Relaxed crystal structures

Ni26Rh2Pt49Cd (P3), relaxed in r2SCAN:
{"group": "P3", "cell": {"a": 9.86, "c": 13.083}, "sites": [["Ni", "1a", 0, 0, 0], ["Ni", "3d", 0.078, 0.3097, -0.0008], ["Ni", "3d", 0.1565, 0.6161, -0.0031], ["Ni", "3d", 0.3085, 0.2303, -0.0001], ["Ni", "3d", 0.5404, 0.1569, -0.001], ["Ni", "1a", 0, 0, 0.5008], ["Ni", "3d", 0.0759, 0.3058, 0.5013], ["Ni", "3d", 0.1564, 0.6159, 0.5017], ["Ni", "3d", 0.308, 0.2317, 0.5005], ["Ni", "3d", 0.538, 0.1536, 0.5005], ["Cd", "1b", "1/3", "2/3", 0.1658], ["Pt", "3d", 0.4108, 0.9761, 0.1561], ["Pt", "3d", 0.4876, 0.2841, 0.157], ["Pt", "3d", 0.6425, 0.8989, 0.1561], ["Pt", "3d", 0.8697, 0.8207, 0.1567], ["Pt", "1c", "2/3", "1/3", 0.3431], ["Pt", "3d", 0.7441, 0.6411, 0.3431], ["Pt", "3d", 0.8208, 0.9489, 0.3431], ["Pt", "3d", 0.9749, 0.564, 0.3432], ["Pt", "3d", 0.2038, 0.4851, 0.3455], ["Rh", "1b", "1/3", "2/3", 0.658], ["Pt", "3d", 0.4092, 0.9725, 0.6571], ["Pt", "3d", 0.4877, 0.2827, 0.6576], ["Pt", "3d", 0.6389, 0.8965, 0.6573], ["Pt", "3d", 0.8716, 0.8204, 0.6578], ["Rh", "1c", "2/3", "1/3", 0.8421], ["Pt", "3d", 0.7422, 0.6388, 0.8429], ["Pt", "3d", 0.8205, 0.9494, 0.843], ["Pt", "3d", 0.9711, 0.5628, 0.8422], ["Pt", "3d", 0.2048, 0.4875, 0.8413]]}

Ni26RuPt50Zn (P3), relaxed in r2SCAN:
{"group": "P3", "cell": {"a": 9.848, "c": 13.064}, "sites": [["Ni", "1a", 0, 0, 0], ["Ni", "3d", 0.0783, 0.3093, -0.0007], ["Ni", "3d", 0.1628, 0.6178, -0.0006], ["Ni", "3d", 0.307, 0.2311, 0.0004], ["Ni", "3d", 0.5367, 0.1526, 0.0006], ["Ni", "1a", 0, 0, 0.4997], ["Ni", "3d", 0.0777, 0.3076, 0.4998], ["Ni", "3d", 0.1593, 0.6164, 0.501], ["Ni", "3d", 0.3083, 0.2321, 0.4999], ["Ni", "3d", 0.5374, 0.1528, 0.5002], ["Zn", "1b", "1/3", "2/3", 0.1663], ["Pt", "3d", 0.4094, 0.9707, 0.1563], ["Pt", "3d", 0.4871, 0.284, 0.1567], ["Pt", "3d", 0.6372, 0.8947, 0.156], ["Pt", "3d", 0.8697, 0.8203, 0.1568], ["Pt", "1c", "2/3", "1/3", 0.3428], ["Pt", "3d", 0.7437, 0.6411, 0.3424], ["Pt", "3d", 0.8204, 0.9489, 0.3422], ["Pt", "3d", 0.9746, 0.5639, 0.3426], ["Pt", "3d", 0.2051, 0.4869, 0.3417], ["Ru", "1b", "1/3", "2/3", 0.6575], ["Pt", "3d", 0.4077, 0.9709, 0.6565], ["Pt", "3d", 0.4875, 0.2833, 0.6571], ["Pt", "3d", 0.6373, 0.8962, 0.6566], ["Pt", "3d", 0.8711, 0.8207, 0.6567], ["Pt", "1c", "2/3", "1/3", 0.8438], ["Pt", "3d", 0.7437, 0.641, 0.8428], ["Pt", "3d", 0.8204, 0.9488, 0.8424], ["Pt", "3d", 0.9738, 0.5638, 0.8432], ["Pt", "3d", 0.2054, 0.4876, 0.8409]]}

Ni26Rh2Pd6Pt43Zn (P3), relaxed in r2SCAN:
{"group": "P3", "cell": {"a": 9.839, "c": 13.035}, "sites": [["Ni", "1a", 0, 0, 0], ["Ni", "3d", 0.078, 0.3106, -0.0009], ["Ni", "3d", 0.1618, 0.6176, -0.0009], ["Ni", "3d", 0.3081, 0.2317, 0.0004], ["Ni", "3d", 0.5395, 0.1561, -0.0004], ["Ni", "1a", 0, 0, 0.5011], ["Ni", "3d", 0.0768, 0.306, 0.5014], ["Ni", "3d", 0.1572, 0.6163, 0.5017], ["Ni", "3d", 0.3071, 0.2306, 0.5014], ["Ni", "3d", 0.5375, 0.1533, 0.5015], ["Zn", "1b", "1/3", "2/3", 0.1666], ["Pt", "3d", 0.4099, 0.9709, 0.1566], ["Pt", "3d", 0.487, 0.2839, 0.1575], ["Pt", "3d", 0.6372, 0.8946, 0.1564], ["Pt", "3d", 0.8696, 0.8202, 0.157], ["Pt", "1c", "2/3", "1/3", 0.3436], ["Pt", "3d", 0.7437, 0.6412, 0.3433], ["Pt", "3d", 0.8206, 0.9488, 0.343], ["Pt", "3d", 0.9747, 0.5641, 0.3436], ["Pt", "3d", 0.205, 0.4868, 0.343], ["Rh", "1b", "1/3", "2/3", 0.6591], ["Pt", "3d", 0.4087, 0.972, 0.6576], ["Pt", "3d", 0.4877, 0.2827, 0.6587], ["Pt", "3d", 0.6395, 0.8972, 0.6578], ["Pd", "3d", 0.8715, 0.8206, 0.6598], ["Rh", "1c", "2/3", "1/3", 0.8431], ["Pt", "3d", 0.7429, 0.6389, 0.8434], ["Pt", "3d", 0.8201, 0.948, 0.843], ["Pd", "3d", 0.9715, 0.5629, 0.8417], ["Pt", "3d", 0.2051, 0.4876, 0.8412]]}
